Relaxed point defects in Ti3ZnN (Cmcm)

Each is one defect in a periodic cell, named by the atoms that it adds and removes. Nearby atoms may have rearranged, and its site needn't be the most stable one. Unless it was free, the lattice is the bulk crystal's, which may come from another functional.

Cu in place of one Ti atom (CuN10Ti29Zn10), relaxed in r2SCAN:
50
Lattice="-7.6594 -5.3159 0 -15.3188 0 0 -9.1913 0 -8.2921" pbc="T T T"
N -29.1 -5.306 -8.29
N -19.913 -5.302 -8.285
N -16.845 -5.31 -8.273
Cu -16.843 -1.523 -8.054
Ti -22.97 -1.328 -7.957
Ti -19.914 -1.328 -7.95
Ti -13.777 -1.327 -7.95
Ti -10.721 -1.325 -7.948
Ti -29.138 -4.855 -6.216
Ti -26.013 -4.943 -6.246
Ti -23.003 -4.947 -6.247
Ti -16.846 -4.949 -6.199
Ti -19.866 -4.847 -6.215
Zn -24.503 -2.708 -6.215
Zn -21.48 -2.7 -6.214
Zn -18.278 -2.655 -6.23
Zn -15.411 -2.658 -6.234
Zn -12.212 -2.705 -6.217
Ti -19.906 -1.325 -4.514
Ti -13.783 -1.333 -4.518
Ti -10.721 -1.323 -4.475
Ti -7.656 -1.328 -4.462
Ti -16.845 -1.319 -4.429
N -26.044 -5.306 -4.132
N -22.966 -5.309 -4.136
N -19.913 -5.307 -4.146
N -16.848 -5.315 -4.118
N -13.778 -5.311 -4.137
Ti -24.507 -3.979 -3.807
Ti -21.44 -3.98 -3.804
Ti -18.376 -3.966 -3.791
Ti -15.317 -3.979 -3.808
Ti -12.247 -3.971 -3.797
Zn -19.943 -2.602 -2.082
Zn -16.812 -2.618 -2.051
Zn -13.814 -2.617 -2.071
Zn -10.687 -2.61 -2.074
Zn -7.654 -2.623 -2.07
Ti -15.312 -0.399 -2.062
Ti -12.263 -0.427 -2.074
Ti -6.122 -0.414 -2.053
Ti -3.049 -0.422 -2.063
Ti -9.186 -0.414 -2.047
Ti -18.422 -3.94 -0.359
Ti -12.21 -3.94 -0.357
Ti -15.315 -4.039 -0.307
Ti -9.183 -3.977 -0.334
Ti -6.125 -3.979 -0.34
N -16.882 -5.275 0
N -13.747 -5.276 -0.003

Cu in place of one Zn atom (CuN10Ti30Zn9), relaxed in r2SCAN:
50
Lattice="-7.6594 -5.3159 0 -15.3188 0 0 -9.1913 0 -8.2921" pbc="T T T"
N -26.037 -5.309 -8.288
N -22.972 -5.309 -8.289
N -16.846 -5.313 -8.288
N -21.446 -0.002 -8.29
N -12.246 -0.002 -8.289
Ti -26.022 -1.341 -7.917
Ti -22.987 -1.34 -7.918
Ti -19.91 -1.329 -7.946
Ti -16.845 -1.329 -7.947
Ti -13.781 -1.329 -7.946
Ti -29.107 -4.9 -6.217
Ti -26.017 -4.875 -6.217
Ti -22.992 -4.876 -6.217
Ti -19.906 -4.901 -6.217
Ti -16.845 -4.886 -6.217
Cu -24.503 -2.692 -6.217
Zn -21.435 -2.704 -6.218
Zn -18.383 -2.695 -6.217
Zn -15.309 -2.694 -6.217
Zn -12.257 -2.704 -6.217
Ti -19.91 -1.328 -4.489
Ti -16.847 -1.329 -4.488
Ti -13.782 -1.329 -4.488
Ti -10.703 -1.34 -4.517
Ti -7.669 -1.34 -4.517
N -26.038 -5.309 -4.146
N -22.973 -5.309 -4.147
N -16.846 -5.313 -4.146
N -12.245 -0.003 -4.145
N -6.126 -0.001 -4.146
Ti -24.505 -3.976 -3.808
Ti -21.439 -3.983 -3.799
Ti -18.378 -3.982 -3.798
Ti -15.313 -3.982 -3.799
Ti -12.252 -3.981 -3.797
Zn -19.91 -2.613 -2.071
Zn -16.845 -2.612 -2.066
Zn -13.784 -2.612 -2.067
Zn -10.716 -2.612 -2.076
Zn -7.655 -2.613 -2.076
Ti -15.316 -0.414 -2.07
Ti -12.25 -0.418 -2.072
Ti -9.185 -0.414 -2.072
Ti -6.126 -0.414 -2.073
Ti -3.055 -0.415 -2.07
Ti -18.38 -3.982 -0.344
Ti -15.314 -3.976 -0.334
Ti -12.248 -3.981 -0.346
Ti -9.187 -3.982 -0.343
Ti -6.122 -3.982 -0.344

Cu in place of one N atom (CuN9Ti30Zn10), relaxed in r2SCAN:
50
Lattice="-7.6594 -5.3159 0 -15.3188 0 0 -9.1913 0 -8.2921" pbc="T T T"
N -18.346 -0.038 -8.261
N -15.345 -0.041 -8.283
Cu -16.833 -4.187 -7.958
Ti -16.84 -1.389 -7.964
Ti -22.935 -1.281 -8.004
Ti -10.765 -1.281 -7.973
Ti -19.887 -1.354 -7.902
Ti -13.803 -1.349 -7.923
Zn -24.492 -2.661 -6.259
Zn -21.495 -2.715 -6.257
Ti -29.116 -4.929 -6.224
Ti -26.004 -4.899 -6.209
Ti -23.008 -4.924 -6.208
Ti -19.911 -4.902 -6.223
Zn -18.28 -2.804 -6.229
Zn -15.375 -2.788 -6.221
Zn -12.253 -2.724 -6.243
Ti -16.828 -5.117 -5.939
Ti -19.887 -1.369 -4.571
Ti -13.815 -1.361 -4.499
Ti -10.764 -1.396 -4.472
Ti -16.837 -1.35 -4.455
Ti -7.616 -1.431 -4.424
N -18.381 -0.019 -4.158
N -12.268 -0.025 -4.159
N -6.108 -0.065 -4.149
N -15.317 -0.01 -4.139
N -9.181 -0.115 -3.983
Ti -18.351 -4.057 -3.764
Ti -15.302 -4.068 -3.756
Ti -24.518 -3.978 -3.832
Ti -21.435 -3.982 -3.849
Ti -12.285 -4.032 -3.818
Zn -10.949 -2.578 -2.178
Zn -19.714 -2.546 -2.222
Zn -16.769 -2.579 -2.067
Zn -13.85 -2.595 -2.089
Ti -6.128 -0.513 -2.072
Ti -12.267 -0.415 -2.088
Ti -3.063 -0.401 -2.091
Zn -7.636 -2.74 -2.013
Ti -9.166 -0.553 -2.018
Ti -15.311 -0.285 -2.033
Ti -20.978 -3.805 -0.551
Ti -9.628 -3.805 -0.544
Ti -18.259 -4 -0.368
Ti -12.368 -4.003 -0.364
Ti -15.314 -4.001 -0.337
N -12.15 -0.021 -0.007
N -3.153 -0.013 -0.008

One interstitial H atom (HN10Ti30Zn10), relaxed in r2SCAN with the lattice free:
51
Lattice="0 0 8.2964 7.6643 -5.3177 0 7.6643 5.3177 0" pbc="T T T"
Ti 4.598 -1.345 0.321
Ti 7.665 -1.346 0.324
Ti 10.73 -1.346 0.324
Ti 6.133 3.973 0.321
Ti 9.197 3.967 0.34
Ti 7.667 -4.911 2.047
Zn 6.127 -2.712 2.047
Zn 9.197 -2.71 2.047
Ti 3.063 0.407 2.047
Ti 6.131 0.398 2.047
Ti 9.197 0.406 2.047
Ti 12.264 0.398 2.047
Zn 4.604 2.606 2.047
Zn 7.655 2.597 2.047
Zn 10.74 2.597 2.047
Ti 4.598 -1.345 3.772
Ti 7.665 -1.346 3.77
Ti 10.73 -1.346 3.77
Ti 6.133 3.973 3.772
Ti 9.197 3.967 3.753
N 3.062 -0.014 4.119
N 6.133 -0.012 4.119
N 9.197 -0.01 4.122
N 12.262 -0.012 4.119
N 7.669 5.304 4.119
Ti 6.133 -3.997 4.463
Ti 9.197 -3.983 4.451
Ti 4.598 1.32 4.463
Ti 7.663 1.322 4.475
Ti 10.732 1.322 4.475
Zn 4.622 -2.637 6.195
Zn 7.624 -2.604 6.195
Zn 10.771 -2.604 6.195
Ti 3.103 -0.455 6.195
Ti 6.123 -0.418 6.195
Ti 9.197 -0.436 6.195
Ti 12.272 -0.418 6.195
H 1.533 0.595 6.195
Zn 6.109 2.681 6.195
Zn 9.197 2.694 6.195
Ti 7.628 4.863 6.195
Ti 6.133 -3.997 7.926
Ti 9.197 -3.983 7.938
Ti 4.598 1.32 7.926
Ti 7.663 1.322 7.914
Ti 10.732 1.322 7.914
N 3.062 -0.014 8.271
N 6.133 -0.012 8.27
N 9.197 -0.01 8.268
N 12.262 -0.012 8.27
N 7.669 5.304 8.271

One N vacancy (N9Ti30Zn10), relaxed in r2SCAN:
49
Lattice="-7.6594 -5.3159 0 -15.3188 0 0 -9.1913 0 -8.2921" pbc="T T T"
Ti -26.079 -1.346 -7.961
Ti -22.946 -1.344 -7.961
Ti -16.849 -1.341 -7.958
Ti -19.909 -1.337 -7.949
Ti -13.793 -1.334 -7.948
Ti -29.13 -4.91 -6.224
Ti -26.038 -4.896 -6.221
Ti -22.986 -4.893 -6.223
Ti -19.885 -4.903 -6.225
Ti -16.851 -4.899 -6.198
Zn -24.515 -2.672 -6.233
Zn -21.444 -2.697 -6.222
Zn -18.367 -2.691 -6.211
Zn -15.331 -2.692 -6.212
Zn -12.257 -2.701 -6.218
Ti -19.908 -1.334 -4.487
Ti -16.849 -1.323 -4.481
Ti -13.79 -1.329 -4.487
Ti -10.731 -1.342 -4.47
Ti -7.658 -1.345 -4.473
N -22.976 -5.304 -4.152
N -26.045 -5.309 -4.145
N -12.255 0 -4.146
N -9.193 -0.012 -4.14
N -6.125 -0.007 -4.147
Ti -24.512 -3.971 -3.819
Ti -21.439 -3.974 -3.822
Ti -18.379 -3.986 -3.805
Ti -15.321 -3.993 -3.811
Ti -12.261 -3.982 -3.805
Zn -19.912 -2.615 -2.074
Zn -16.838 -2.624 -2.08
Zn -13.802 -2.625 -2.081
Zn -10.726 -2.619 -2.07
Zn -7.655 -2.644 -2.059
Ti -15.318 -0.417 -2.094
Ti -12.284 -0.413 -2.067
Ti -9.184 -0.423 -2.069
Ti -6.131 -0.42 -2.071
Ti -3.039 -0.406 -2.068
Ti -18.377 -3.982 -0.344
Ti -15.32 -3.975 -0.335
Ti -12.261 -3.979 -0.343
Ti -9.224 -3.972 -0.331
Ti -6.091 -3.97 -0.332
N -13.791 -5.315 -0.001
N -10.746 -5.315 0
N -12.232 -0.001 0
N -9.188 -0.001 0.001
